Relaxed structures: R-3m RbSmS2(0001) on R-3c Al2O3(0001)

4 cells of RbSmS2(0001) on 3 of Al2O3(0001), with [11-20] along [10-10]; the film is strained by −0.6% and −0.6% in the plane and +0.5% along its normal. The learned potential PET-MAD placed the film on the substrate, for up to three pairs of terminations. DFT then relaxed up to 6 Å on each side of the interface, with the rest of the substrate held and the rest of the film rigid, and the same atoms of each slab alone.

The interface (48 Al, 72 O, 12 Rb, 24 S and 12 Sm atoms), relaxed in r2SCAN+rVV10:
168
Lattice="0 8.2256 0 -7.1236 -4.1128 0 0 0 53.76" pbc="T T F"
Al -2.374 -1.37 7.016
Al -4.748 2.742 7.016
Al 0.001 2.742 7.016
O -6.32 -2.845 7.209
O -4.053 -1.332 7.208
O -6.249 0.062 7.208
O -1.5 0.062 7.208
O -3.945 1.268 7.209
O -6.427 2.781 7.208
O -1.678 2.781 7.208
O -3.874 4.175 7.208
O -1.571 5.381 7.209
Al -2.374 1.37 8.091
Al -4.749 5.483 8.091
Al 0 5.483 8.091
Al -4.749 0 8.354
Al 0 0 8.354
Al -2.374 4.112 8.354
O -5.489 -1.463 9.355
O -3.112 0.089 9.355
O -5.646 1.371 9.356
O -0.896 1.371 9.356
O -3.115 2.649 9.355
O -5.486 4.202 9.355
O -0.737 4.202 9.355
O -3.271 5.484 9.356
O -0.74 6.762 9.355
Al -4.749 2.741 10.23
Al 0 2.741 10.23
Al -2.374 6.854 10.23
Al -4.749 -2.742 10.687
Al -2.375 1.371 10.687
Al 0 5.484 10.687
O -6.396 -2.631 11.532
O -3.829 -1.371 11.532
O -6.396 -0.111 11.532
O -1.647 -0.111 11.532
O -4.022 1.482 11.532
O -6.203 2.742 11.532
O -1.454 2.742 11.532
O -4.022 4.001 11.532
O -1.647 5.595 11.532
Al -4.749 0 12.37
Al 0 0 12.37
Al -2.374 4.113 12.37
Al -2.374 -1.371 12.853
Al -4.749 2.742 12.853
Al 0 2.742 12.853
O -5.476 -1.259 13.691
O -3.295 0 13.691
O -5.476 1.26 13.691
O -0.727 1.259 13.691
O -3.102 2.853 13.691
O -5.669 4.113 13.691
O -0.92 4.113 13.691
O -3.102 5.372 13.691
O -0.727 6.966 13.691
Al -4.749 -2.742 14.529
Al -2.374 1.371 14.529
Al 0 5.484 14.529
Al -4.749 0 15.012
Al 0 0 15.012
Al -2.374 4.113 15.012
O -6.203 -2.742 15.85
O -4.022 -1.482 15.85
O -6.396 0.111 15.85
O -1.647 0.111 15.85
O -3.829 1.371 15.85
O -6.396 2.63 15.85
O -1.647 2.631 15.85
O -4.022 4.224 15.85
O -1.454 5.484 15.85
Al -2.374 -1.371 16.688
Al -4.749 2.742 16.688
Al 0 2.742 16.688
Al -4.749 -2.742 17.17
Al -2.374 1.371 17.17
Al 0 5.484 17.17
O -5.669 -1.371 18.008
O -3.102 -0.111 18.008
O -5.476 1.482 18.008
O -0.727 1.482 18.008
O -3.295 2.742 18.008
O -5.476 4.001 18.008
O -0.727 4.001 18.008
O -3.102 5.595 18.008
O -0.92 6.855 18.008
Al -4.766 -0.029 18.869
Al -0.015 0.028 18.883
Al -2.344 4.115 18.882
Al -4.747 2.741 19.19
Al -0.004 2.743 19.342
Al -2.368 6.855 19.366
O -6.388 -2.829 20.19
O -4.033 -1.257 20.176
O -6.222 -0.008 20.194
O -1.445 0.008 20.181
O -4.028 1.364 20.243
O -6.293 2.81 20.242
O -1.638 2.837 20.197
O -3.912 4.057 20.238
O -1.64 5.361 20.176
Al -4.747 -2.703 21.226
Al -2.348 1.361 21.256
Al -0.034 5.468 21.264
Al -4.727 -0.034 21.485
Al -0.04 -0.002 21.517
Al -2.367 4.142 21.512
Al -4.766 2.738 21.707
O -3.128 0.032 22.321
O -5.605 1.324 22.275
O -3.127 2.71 22.315
O -5.539 4.195 22.257
O -3.202 5.508 22.323
O -0.737 6.809 22.344
O -5.455 -1.406 22.415
O -0.875 1.319 22.398
O -0.812 4.206 22.396
Al -0.01 2.746 22.648
Al -2.322 6.862 23.073
Rb -4.235 1.086 24.552
Rb -4.372 4.58 24.55
S -2.494 -1.323 25.564
S -6.481 -3.276 26.622
S -6.431 0.817 26.599
S -2.928 2.868 26.633
Sm -1.713 4.97 27.8
Sm -1.711 0.822 27.895
Sm -5.447 -1.234 28.062
Sm -5.312 2.88 28.095
S -4.065 0.759 29.493
S -0.617 2.889 29.458
S -4.045 5.004 29.465
S -0.635 6.979 29.472
Rb -6.506 -3.292 31.786
Rb -2.944 -1.236 31.786
Rb -6.506 0.821 31.786
Rb -2.944 2.877 31.786
S -5.319 -1.235 34.104
S -1.757 0.821 34.104
S -5.319 2.878 34.104
S -1.757 4.934 34.104
Sm -4.131 0.821 35.621
Sm -0.569 2.877 35.621
Sm -4.131 4.934 35.621
Sm -0.569 6.99 35.621
S -6.506 -3.292 37.137
S -2.944 -1.236 37.137
S -6.506 0.821 37.137
S -2.944 2.877 37.137
Rb -5.319 -1.236 39.455
Rb -1.757 0.821 39.455
Rb -5.319 2.877 39.455
Rb -1.757 4.934 39.455
S -4.151 0.821 41.755
S -0.554 2.877 41.754
S -4.151 4.933 41.755
S -0.554 6.99 41.754
Sm -6.53 -3.297 43.239
Sm -2.923 -1.239 43.187
Sm -6.53 0.816 43.239
Sm -2.923 2.874 43.187
S -1.768 0.82 44.64
S -1.768 4.933 44.64
S -5.304 -1.238 44.668
S -5.304 2.875 44.668
Rb -4.11 0.817 46.695
Rb -4.11 4.929 46.695

The strained slab of R-3m RbSmS2(0001) alone (12 Rb, 24 S and 12 Sm atoms), relaxed in r2SCAN+rVV10:
48
Lattice="0 8.2256 0 -7.1236 -4.1128 0 0 0 35.84" pbc="T T F"
Rb -4.246 0.758 6.765
Rb -4.249 4.871 6.765
S -3.044 -1.298 8.733
S -3.044 2.815 8.733
S -6.579 -3.353 8.771
S -6.578 0.76 8.771
Sm -1.819 0.758 10.238
Sm -1.819 4.87 10.238
Sm -5.425 -1.298 10.292
Sm -5.425 2.814 10.292
S -4.197 0.758 11.781
S -0.676 2.813 11.774
S -4.197 4.87 11.781
S -0.676 6.926 11.774
Rb -6.59 -3.353 14.082
Rb -3.028 -1.296 14.082
Rb -6.59 0.76 14.082
Rb -3.028 2.816 14.082
S -5.403 -1.296 16.401
S -1.841 0.76 16.401
S -5.403 2.817 16.401
S -1.841 4.873 16.401
Sm -4.215 0.76 17.917
Sm -0.653 2.817 17.917
Sm -4.215 4.873 17.917
Sm -0.653 6.93 17.917
S -6.59 -3.353 19.434
S -3.028 -1.296 19.434
S -6.59 0.76 19.434
S -3.028 2.816 19.434
Rb -5.402 -1.296 21.752
Rb -1.84 0.76 21.752
Rb -5.402 2.817 21.752
Rb -1.84 4.873 21.752
S -4.235 0.76 24.051
S -0.637 2.816 24.051
S -4.235 4.873 24.051
S -0.637 6.929 24.051
Sm -6.614 -3.358 25.535
Sm -3.007 -1.3 25.483
Sm -6.614 0.755 25.535
Sm -3.007 2.813 25.483
S -1.852 0.759 26.936
S -1.852 4.872 26.936
S -5.388 -1.298 26.964
S -5.388 2.814 26.964
Rb -4.194 0.756 28.992
Rb -4.194 4.869 28.992
